Relaxed structures: P-3m1 HfS2(0001) on P-3m1 Hf2N2S(0001)

1 cell of HfS2(0001) on 1 of Hf2N2S(0001), with [2-1-10] along [11-20]; the film is strained by −1.6% and −1.6% in the plane and +1.0% along its normal. The learned potential PET-MAD placed the film on the substrate, for up to three pairs of terminations. DFT then relaxed up to 6 Å on each side of the interface, with the rest of the substrate held and the rest of the film rigid, and the same atoms of each slab alone.

The interface (12 Hf, 8 N and 12 S atoms), relaxed in r2SCAN+rVV10:
32
Lattice="3.5708 0 0 -1.7854 3.0924 0 0 0 60.48" pbc="T T F"
N -0.001 2.063 6.692
Hf 1.785 1.032 7.225
S 0.001 0.003 9.12
Hf -0.001 2.062 11.004
N 1.785 1.031 11.454
N 0 2.062 13.174
Hf 1.785 1.031 13.619
S 0 0 15.511
Hf 0 2.062 17.403
N 1.785 1.031 17.848
N 0 2.062 19.568
Hf 1.785 1.031 20.013
S 0 0 21.905
Hf 0 2.062 23.797
N 1.785 1.031 24.242
N -0.001 2.062 25.958
Hf 1.785 1.031 26.405
S 3.569 0 28.291
Hf -0.004 2.062 30.186
N 1.782 1.032 30.659
S -0.005 2.062 33.153
Hf 3.566 0 34.633
S 1.782 1.029 36.088
S -0.009 2.061 39.057
Hf 1.776 3.092 40.52
S 1.776 1.03 41.984
S -0.009 2.061 45
Hf 1.776 3.092 46.464
S 1.776 1.03 47.927
S -0.013 2.054 50.937
Hf 1.771 3.078 52.399
S 1.774 1.023 53.864

The strained slab of P-3m1 HfS2(0001) alone (4 Hf and 8 S atoms), relaxed in r2SCAN+rVV10:
12
Lattice="3.5708 0 0 -1.7854 3.0924 0 0 0 34.56" pbc="T T F"
S -0.024 2.068 6.916
Hf 3.547 0.005 8.38
S 1.761 1.037 9.841
S -0.022 2.065 12.837
Hf 3.549 0.003 14.301
S 1.764 1.034 15.764
S -0.022 2.065 18.781
Hf 3.549 0.003 20.244
S 1.764 1.034 21.708
S -0.025 2.058 24.718
Hf 1.759 3.082 26.18
S 1.762 1.026 27.644
